Relaxed surfaces of CaPt3O4 (Pm-3n)

Miller indices refer to the conventional cell with roughly a = 5.9 Å. A slab's termination, or an adsorbate's site, needn't be the most stable one. Unless it was free, the lattice is the bulk crystal's, which may come from another functional.

A (211) slab (6 Ca, 24 O and 18 Pt atoms), relaxed in RPBE:
48
Lattice="8.3563 0 0 0 10.2343 0 0 0 22.2567" pbc="T T F"
O 2.105 2.605 7.714
O 6.251 7.722 7.714
Pt 3.285 4.124 8.218
Pt 5.072 9.242 8.218
O 0.029 0.863 8.745
Ca 0.103 3.418 8.718
O 8.328 5.98 8.745
Ca 8.253 8.535 8.718
O 4.152 0.786 8.759
Pt 2.103 0.909 8.802
O 4.204 5.903 8.759
Pt 6.253 6.026 8.802
Pt 5.241 2.469 9.23
Pt 3.115 7.586 9.23
O 6.324 4.167 9.845
O 2.032 9.285 9.845
O 2.028 4.303 9.98
O 6.328 9.42 9.98
Pt 7.333 0.892 10.529
Pt 1.023 6.009 10.529
Ca 4.178 0 11.128
O 0.011 2.559 11.128
Pt 2.093 2.559 11.128
O 4.122 2.559 11.128
Ca 4.178 5.117 11.128
O 4.234 7.676 11.128
Pt 6.263 7.676 11.128
O 8.345 7.676 11.128
Pt 7.333 4.225 11.728
Pt 1.023 9.342 11.728
O 2.028 0.814 12.276
O 6.328 5.931 12.276
O 6.324 0.95 12.412
O 2.032 6.067 12.412
Pt 5.241 2.648 13.026
Pt 3.115 7.765 13.026
Ca 0.103 1.699 13.539
Pt 2.103 4.208 13.455
O 0.029 4.254 13.511
O 4.152 4.331 13.497
Ca 8.253 6.817 13.539
Pt 6.253 9.326 13.455
O 4.204 9.449 13.497
O 8.328 9.371 13.511
Pt 3.285 0.993 14.038
Pt 5.072 6.11 14.038
O 2.105 2.512 14.543
O 6.251 7.629 14.543

A (211) slab with H added as an adsorbate (6 Ca, 1 H, 24 O and 18 Pt atoms), relaxed in RPBE with the first 28 atoms held:
49
Lattice="8.3563 0 0 0 10.2343 0 0 0 22.2567" pbc="T T F"
O 2.105 2.605 6.464
O 6.251 7.722 6.464
Pt 3.285 4.124 6.968
Pt 5.072 9.242 6.968
O 4.152 0.786 7.509
O 0.029 0.863 7.495
Ca 0.103 3.418 7.468
O 4.204 5.903 7.509
O 8.328 5.98 7.495
Ca 8.253 8.535 7.468
Pt 2.103 0.909 7.552
Pt 6.253 6.026 7.552
Pt 5.241 2.469 7.98
Pt 3.115 7.586 7.98
O 6.324 4.167 8.595
O 2.032 9.285 8.595
O 2.028 4.303 8.73
O 6.328 9.42 8.73
Pt 7.333 0.892 9.279
Pt 1.023 6.009 9.279
Ca 4.178 0 9.878
O 0.011 2.559 9.878
Pt 2.093 2.559 9.878
O 4.122 2.559 9.878
Ca 4.178 5.117 9.878
O 4.234 7.676 9.878
Pt 6.263 7.676 9.878
O 8.345 7.676 9.878
Pt 7.328 4.233 10.464
Pt 1.028 9.339 10.479
O 2.03 0.813 11.026
O 6.298 5.937 11.014
O 6.327 0.949 11.16
O 2.033 6.066 11.158
Pt 5.24 2.651 11.778
Pt 3.117 7.769 11.765
O 0.024 4.25 12.249
Pt 2.098 4.2 12.192
O 4.152 4.342 12.223
Pt 6.261 9.32 12.201
O 4.213 9.451 12.238
Ca 0.094 1.701 12.288
Ca 8.232 6.783 12.277
O 8.334 9.37 12.259
Pt 3.288 0.993 12.779
Pt 5.062 6.111 12.873
O 2.104 2.507 13.284
O 6.295 7.631 13.305
H 4.234 6.247 14.176

A (211) slab with H added as an adsorbate (6 Ca, 1 H, 24 O and 18 Pt atoms), relaxed in RPBE with the first 28 atoms held:
49
Lattice="8.3563 0 0 0 10.2343 0 0 0 22.2567" pbc="T T F"
O 2.105 2.605 6.464
O 6.251 7.722 6.464
Pt 3.285 4.124 6.968
Pt 5.072 9.242 6.968
O 4.152 0.786 7.509
O 0.029 0.863 7.495
Ca 0.103 3.418 7.468
O 4.204 5.903 7.509
O 8.328 5.98 7.495
Ca 8.253 8.535 7.468
Pt 2.103 0.909 7.552
Pt 6.253 6.026 7.552
Pt 5.241 2.469 7.98
Pt 3.115 7.586 7.98
O 6.324 4.167 8.595
O 2.032 9.285 8.595
O 2.028 4.303 8.73
O 6.328 9.42 8.73
Pt 7.333 0.892 9.279
Pt 1.023 6.009 9.279
Ca 4.178 0 9.878
O 0.011 2.559 9.878
Pt 2.093 2.559 9.878
O 4.122 2.559 9.878
Ca 4.178 5.117 9.878
O 4.234 7.676 9.878
Pt 6.263 7.676 9.878
O 8.345 7.676 9.878
Pt 7.335 4.237 10.481
Pt 1.023 9.362 10.473
O 2.006 0.843 11.045
O 6.327 5.937 11.029
O 6.321 0.96 11.169
O 2.035 6.068 11.165
Pt 5.226 2.652 11.797
Pt 3.11 7.756 11.809
Ca 0.066 1.675 12.208
Pt 2.096 4.303 12.236
O 4.15 4.369 12.248
Pt 6.273 9.337 12.222
O 4.226 9.434 12.224
O 0.027 4.288 12.279
Ca 8.243 6.846 12.282
O 8.339 9.402 12.269
Pt 5.089 6.128 12.811
Pt 3.391 0.899 12.878
O 6.273 7.646 13.321
O 2.138 2.528 13.427
H 2.386 2.835 14.315

A (211) slab with O added as an adsorbate (6 Ca, 25 O and 18 Pt atoms), relaxed in RPBE with the first 28 atoms held:
49
Lattice="8.3563 0 0 0 10.2343 0 0 0 22.2567" pbc="T T F"
O 2.105 2.605 6.464
O 6.251 7.722 6.464
Pt 3.285 4.124 6.968
Pt 5.072 9.242 6.968
O 4.152 0.786 7.509
O 0.029 0.863 7.495
Ca 0.103 3.418 7.468
O 4.204 5.903 7.509
O 8.328 5.98 7.495
Ca 8.253 8.535 7.468
Pt 2.103 0.909 7.552
Pt 6.253 6.026 7.552
Pt 5.241 2.469 7.98
Pt 3.115 7.586 7.98
O 6.324 4.167 8.595
O 2.032 9.285 8.595
O 2.028 4.303 8.73
O 6.328 9.42 8.73
Pt 7.333 0.892 9.279
Pt 1.023 6.009 9.279
Ca 4.178 0 9.878
O 0.011 2.559 9.878
Pt 2.093 2.559 9.878
O 4.122 2.559 9.878
Ca 4.178 5.117 9.878
O 4.234 7.676 9.878
Pt 6.263 7.676 9.878
O 8.345 7.676 9.878
Pt 7.33 4.236 10.466
Pt 1.001 9.337 10.491
O 6.305 5.926 11.015
O 1.934 0.817 11.111
O 6.289 0.924 11.132
O 1.999 6.077 11.166
Pt 5.165 2.618 11.786
Pt 3.082 7.764 11.765
Pt 2.061 4.235 12.202
O 4.105 4.343 12.206
Pt 6.217 9.31 12.177
O 4.161 9.455 12.2
Ca 8.351 1.726 12.331
O 8.354 4.284 12.256
Ca 8.217 6.814 12.303
O 8.284 9.345 12.258
Pt 3.247 1.034 12.756
Pt 5.019 6.116 12.793
O 2.04 2.536 13.267
O 6.202 7.624 13.283
O 5 1.611 13.531

A (211) slab with O added as an adsorbate (6 Ca, 25 O and 18 Pt atoms), relaxed in RPBE with the first 28 atoms held:
49
Lattice="8.3563 0 0 0 10.2343 0 0 0 22.2567" pbc="T T F"
O 2.105 2.605 6.464
O 6.251 7.722 6.464
Pt 3.285 4.124 6.968
Pt 5.072 9.242 6.968
O 4.152 0.786 7.509
O 0.029 0.863 7.495
Ca 0.103 3.418 7.468
O 4.204 5.903 7.509
O 8.328 5.98 7.495
Ca 8.253 8.535 7.468
Pt 2.103 0.909 7.552
Pt 6.253 6.026 7.552
Pt 5.241 2.469 7.98
Pt 3.115 7.586 7.98
O 6.324 4.167 8.595
O 2.032 9.285 8.595
O 2.028 4.303 8.73
O 6.328 9.42 8.73
Pt 7.333 0.892 9.279
Pt 1.023 6.009 9.279
Ca 4.178 0 9.878
O 0.011 2.559 9.878
Pt 2.093 2.559 9.878
O 4.122 2.559 9.878
Ca 4.178 5.117 9.878
O 4.234 7.676 9.878
Pt 6.263 7.676 9.878
O 8.345 7.676 9.878
Pt 7.359 4.248 10.445
Pt 1.007 9.34 10.488
O 2.073 0.791 10.993
O 6.217 0.88 11.048
O 6.325 5.93 11.006
O 2.039 6.055 11.145
Pt 5.197 2.608 11.71
Pt 3.098 7.755 11.769
Pt 2.088 4.206 12.18
O 0.041 4.32 12.222
O 4.138 4.317 12.199
Pt 6.211 9.311 12.177
O 8.278 9.354 12.241
Ca 8.236 6.825 12.296
O 4.147 9.43 12.279
Ca 8.188 1.82 12.532
Pt 3.137 0.958 12.747
Pt 5.047 6.106 12.769
O 6.122 2.302 13.347
O 2.02 2.51 13.261
O 6.219 7.622 13.284

A (211) slab with CO added as an adsorbate (1 C, 6 Ca, 25 O and 18 Pt atoms), relaxed in RPBE with the first 28 atoms held:
50
Lattice="8.3563 0 0 0 10.2343 0 0 0 22.2567" pbc="T T F"
O 2.105 2.605 6.464
O 6.251 7.722 6.464
Pt 3.285 4.124 6.968
Pt 5.072 9.242 6.968
O 4.152 0.786 7.509
O 0.029 0.863 7.495
Ca 0.103 3.418 7.468
O 4.204 5.903 7.509
O 8.328 5.98 7.495
Ca 8.253 8.535 7.468
Pt 2.103 0.909 7.552
Pt 6.253 6.026 7.552
Pt 5.241 2.469 7.98
Pt 3.115 7.586 7.98
O 6.324 4.167 8.595
O 2.032 9.285 8.595
O 2.028 4.303 8.73
O 6.328 9.42 8.73
Pt 7.333 0.892 9.279
Pt 1.023 6.009 9.279
Ca 4.178 0 9.878
O 0.011 2.559 9.878
Pt 2.093 2.559 9.878
O 4.122 2.559 9.878
Ca 4.178 5.117 9.878
O 4.234 7.676 9.878
Pt 6.263 7.676 9.878
O 8.345 7.676 9.878
Pt 7.338 4.248 10.452
Pt 1.025 9.337 10.492
O 6.32 5.937 11.008
O 2.09 0.816 11.081
O 6.265 0.955 11.132
O 2.016 6.044 11.169
Pt 5.224 2.695 11.749
Pt 3.075 7.736 11.782
Ca 8.346 1.702 12.245
Pt 2.054 4.203 12.207
O 8.353 4.288 12.248
Pt 6.215 9.335 12.198
O 4.13 9.444 12.193
O 4.109 4.334 12.283
Ca 8.213 6.816 12.288
O 8.287 9.372 12.256
Pt 5.012 6.126 12.799
Pt 3.114 0.916 12.91
O 1.893 2.502 13.298
O 6.207 7.641 13.292
C 3.928 0.992 14.556
O 4.43 1.049 15.595

A (211) slab (10 Ca, 40 O and 30 Pt atoms), relaxed in r2SCAN:
80
Lattice="8.207 0 0 0 10.0515 0 0 0 26.8658" pbc="T T F"
O 2.025 4.225 7.724
O 6.183 9.251 7.724
Pt 7.363 0.673 8.263
Pt 0.844 5.699 8.263
Ca 4.055 4.977 8.621
Ca 4.152 10.003 8.621
O 4.075 2.505 8.703
O 4.132 7.531 8.703
O 0.011 2.454 8.808
Pt 2.039 2.572 8.798
O 8.196 7.48 8.808
Pt 6.168 7.598 8.798
Pt 7.062 4.097 9.157
Pt 1.145 9.123 9.157
O 2.114 0.772 9.821
O 6.093 5.798 9.821
O 6.095 0.839 9.939
O 2.112 5.865 9.939
Pt 5.122 2.534 10.427
Pt 3.085 7.56 10.427
Ca 0.034 1.668 11.017
O 4.137 4.202 11.038
Ca 8.173 6.693 11.017
O 4.07 9.227 11.038
O 0.097 4.205 11.206
Pt 2.091 4.223 11.162
Pt 6.116 9.249 11.162
O 8.11 9.231 11.206
Pt 3.077 0.83 11.62
Pt 5.13 5.856 11.62
O 6.173 2.528 12.248
O 2.034 7.554 12.248
O 2.114 2.516 12.271
O 6.093 7.542 12.271
Pt 7.219 4.19 12.871
Pt 0.988 9.216 12.871
O 4.094 0.838 13.433
Pt 6.147 0.838 13.433
O 8.187 0.838 13.433
Ca 4.104 3.351 13.433
O 0.02 5.863 13.433
Pt 2.06 5.863 13.433
O 4.113 5.863 13.433
Ca 4.104 8.376 13.433
Pt 0.988 2.511 13.994
Pt 7.219 7.536 13.994
O 2.034 4.173 14.617
O 6.093 4.185 14.595
O 2.114 9.211 14.595
O 6.173 9.199 14.617
Pt 3.077 0.845 15.245
Pt 5.13 5.871 15.245
Pt 6.116 2.478 15.703
O 8.11 2.496 15.66
O 0.097 7.522 15.66
Pt 2.091 7.504 15.703
Ca 0.034 0.008 15.849
O 4.07 2.499 15.828
Ca 8.173 5.033 15.849
O 4.137 7.525 15.828
Pt 3.085 4.167 16.439
Pt 5.122 9.193 16.439
O 6.095 0.836 16.927
O 2.112 5.862 16.927
O 2.114 0.903 17.045
O 6.093 5.929 17.045
Pt 1.145 2.604 17.709
Pt 7.062 7.63 17.709
Pt 6.168 4.129 18.068
O 8.196 4.247 18.058
Pt 2.039 9.155 18.068
O 0.011 9.273 18.058
Ca 4.152 1.724 18.245
O 4.132 4.196 18.163
Ca 4.055 6.75 18.245
O 4.075 9.222 18.163
Pt 7.363 1.002 18.603
Pt 0.844 6.028 18.603
O 6.183 2.476 19.142
O 2.025 7.502 19.142

A (110) slab (6 Ca, 24 O and 18 Pt atoms), relaxed in r2SCAN:
48
Lattice="5.8032 0 0 0 8.207 0 0 0 27.3305" pbc="T T F"
O 1.527 6.297 7.629
O 4.276 6.297 7.629
Ca 2.902 8.096 7.655
Pt 2.902 5.231 8.62
Pt 0 7.107 8.595
Pt 1.456 2.084 9.367
Pt 4.347 2.084 9.367
O 1.458 0.031 9.559
O 4.345 0.031 9.559
O 1.507 4.083 9.6
O 4.296 4.083 9.6
Pt 0 5.048 10.556
Pt 2.902 7.228 10.627
Ca 0 0.071 11.514
Ca 2.902 3.997 11.539
O 1.447 6.137 11.616
O 4.356 6.137 11.616
O 1.446 2.024 11.762
O 4.357 2.024 11.762
Pt 2.902 1.011 12.718
Pt 0 3.039 12.722
O 1.451 4.111 13.665
O 4.352 4.111 13.665
Pt 1.451 6.131 13.665
Pt 4.352 6.131 13.665
O 1.451 8.152 13.665
O 4.352 8.152 13.665
Pt 0 1.011 14.613
Pt 2.902 3.039 14.608
O 1.455 2.024 15.568
O 4.348 2.024 15.568
O 1.455 6.137 15.714
O 4.349 6.137 15.714
Ca 2.902 0.071 15.817
Ca 0 3.997 15.792
Pt 0 7.228 16.703
Pt 2.902 5.048 16.775
O 1.394 4.083 17.73
O 4.409 4.083 17.73
O 1.443 0.031 17.772
O 4.36 0.031 17.772
Pt 1.445 2.084 17.964
Pt 4.358 2.084 17.964
Pt 0 5.231 18.71
Pt 2.902 7.107 18.735
O 1.375 6.297 19.701
O 4.428 6.297 19.701
Ca 0 8.096 19.675

A (221) slab (12 Ca, 48 O and 36 Pt atoms), relaxed in r2SCAN with the first 37 atoms held:
96
Lattice="8.207 0 0 4.1035 12.3105 0 0 0 26.6265" pbc="T T F"
Pt 2.052 0.684 11.379
O 4.104 0.684 11.379
O 8.207 0.684 11.379
O 6.155 6.839 11.379
O 10.259 6.839 11.379
Pt 7.181 5.129 11.862
Ca 8.207 8.207 11.862
Pt 9.233 11.285 11.862
Pt 2.052 3.42 12.346
O 4.104 3.42 12.346
O 8.207 3.42 12.346
O 6.155 9.575 12.346
O 10.259 9.575 12.346
Pt 7.181 1.71 12.83
Pt 5.129 7.865 12.83
Ca 4.104 10.943 12.83
O 2.052 0 13.313
O 6.155 0 13.313
Pt 2.052 6.155 13.313
O 4.104 6.155 13.313
O 8.207 6.155 13.313
Ca 4.104 1.368 13.797
Pt 5.129 4.445 13.797
Pt 7.181 10.601 13.797
O 2.052 2.736 14.28
O 6.155 2.736 14.28
O 4.104 8.891 14.28
O 8.207 8.891 14.28
Pt 10.259 8.891 14.28
Pt 1.026 1.026 14.764
Ca 8.207 4.104 14.764
Pt 7.181 7.181 14.764
O 2.052 5.471 15.248
O 6.155 5.471 15.248
O 4.104 11.627 15.248
O 8.207 11.627 15.248
Pt 10.259 11.627 15.248
Pt 6.098 2.576 7.301
O 7.809 1.805 7.443
O 4.266 2.27 7.629
O 10.31 8.287 7.647
Ca 3.909 9.716 8.021
Pt 0.603 0.265 8.074
Pt 2.95 6.58 8.156
Pt 6.174 5.041 8.329
O 8.136 4.862 8.497
O 5.941 11.051 8.486
O 4.123 4.953 8.555
O 10.145 10.955 8.57
Ca 4.051 0.073 8.852
Pt 9.239 9.217 9.024
Pt 3.256 3.184 9.066
Pt 6.181 7.551 9.2
O 4.161 7.627 9.378
O 2.21 1.481 9.513
O 8.16 7.566 9.505
O 6.107 1.285 9.606
Ca 8.182 2.799 9.654
Pt 9.125 5.84 9.904
Pt 11.182 11.932 10.013
O 2.007 4.126 10.419
O 4.084 10.234 10.428
Pt 6.11 10.296 10.364
O 8.159 10.31 10.404
O 6.168 4.041 10.526
Ca 4.196 5.495 10.846
Pt 3.108 8.531 10.912
Pt 5.191 2.354 11.002
Pt 3.115 3.787 15.716
Pt 5.184 9.947 15.684
Ca 4.179 6.828 15.799
O 6.137 8.246 16.119
O 4.142 2.119 16.211
O 10.196 8.091 16.156
O 8.229 2.045 16.269
Pt 6.176 2.196 16.331
Pt 3.123 0.377 16.671
Pt 9.112 6.439 16.718
Ca 8.076 9.423 16.861
O 8.174 4.696 17.136
O 10.087 10.538 17.061
O 6.258 10.952 17.12
O 4.164 4.727 17.218
Pt 6.191 4.708 17.388
Pt 3.174 9.118 17.598
Ca 0.42 0.06 17.679
Pt 1.117 3.125 17.655
Pt 9.988 12.25 18.018
O 2.178 1.427 18.144
O 8.06 7.396 18.113
O 4.128 7.421 18.163
O 6.029 1.859 18.334
Pt 6.128 7.144 18.278
Pt 2.954 5.808 18.505
Ca 3.97 2.765 18.654
O 2.111 4.111 19.044

A (311) slab (12 Ca, 48 O and 36 Pt atoms), relaxed in r2SCAN with the first 33 atoms held:
96
Lattice="8.207 0 0 4.1035 13.6098 0 0 0 26.3933" pbc="T T F"
Ca 8.207 12.373 11.447
Pt 2.052 1.237 11.884
O 4.104 1.237 11.884
O 8.207 1.237 11.884
Pt 9.233 4.64 11.884
O 6.155 8.042 11.884
O 10.259 8.042 11.884
Pt 5.129 11.445 11.884
Ca 4.104 3.712 12.322
Pt 7.181 2.784 12.759
O 4.104 6.186 12.759
Pt 6.155 6.186 12.759
O 8.207 6.186 12.759
Pt 7.181 9.589 12.759
O 6.155 12.991 12.759
O 10.259 12.991 12.759
Ca 4.104 8.661 13.197
Pt 5.129 0.928 13.634
O 2.052 4.33 13.634
O 6.155 4.33 13.634
Pt 9.233 7.733 13.634
O 4.104 11.135 13.634
O 8.207 11.135 13.634
Pt 10.259 11.135 13.634
Ca 0 0 14.072
Pt 2.052 2.475 14.509
O 4.104 2.475 14.509
O 8.207 2.475 14.509
Pt 3.078 5.877 14.509
O 6.155 9.279 14.509
O 10.259 9.279 14.509
Pt 7.181 12.682 14.509
Ca 8.207 4.949 14.946
O 10.287 10.628 7.737
Pt 1.897 5.239 8.081
Ca 4.353 6.514 8.058
O 8.262 8.748 8.447
O 4.123 8.762 8.415
O 2.096 1.903 8.487
Pt 10.25 8.819 8.497
Pt 9.104 11.993 8.503
Ca 4.099 11.174 8.821
Pt 3.31 3.355 9.126
Pt 7.185 10.221 9.152
O 0.04 0.061 9.284
O 2.08 6.845 9.257
O 6.175 6.812 9.32
O 8.198 13.603 9.349
Pt 2.084 0.113 9.361
Ca 8.378 2.507 9.655
Pt 5.176 1.591 9.952
O 4.177 4.97 10.116
Pt 5.159 8.388 10.124
O 6.114 11.768 10.11
O 8.205 4.912 10.167
Pt 6.194 4.99 10.229
O 10.318 11.778 10.211
Ca 8.189 7.367 10.322
O 6.188 3.092 10.948
Pt 3.104 6.499 10.983
O 4.13 9.925 11.006
Pt 11.313 13.346 10.987
O 2.042 3.092 11.103
O 8.268 9.915 11.123
Pt 10.281 9.923 11.101
O 2.078 0.621 15.299
O 4.08 7.425 15.336
Pt 6.132 7.393 15.289
O 8.157 7.389 15.273
Pt 5.103 3.986 15.399
Pt 5.084 10.8 15.405
O 6.092 0.618 15.482
Ca 8.27 9.854 15.988
O 4.036 12.413 16.129
O 6.102 5.543 16.182
Pt 10.254 12.286 16.216
O 2.084 5.572 16.277
Pt 3.083 8.975 16.32
O 8.175 12.434 16.283
Pt 7.102 2.135 16.446
Ca 4.048 1.333 16.737
Pt 2.016 3.621 17.022
O 8.209 3.722 17.047
O 6.164 10.383 17.031
O 10.232 10.487 17.029
Pt 0.821 0.392 17.131
O 4.061 3.681 17.105
Pt 9.232 7.123 17.239
Ca 4.096 6.12 17.598
O 2.023 1.81 17.842
Pt 6.715 12.192 17.782
Pt 7.297 5.331 17.886
O 4.149 8.426 17.879
Pt 6.149 8.496 17.851
O 8.133 8.565 17.922
O 6.124 6.692 18.648
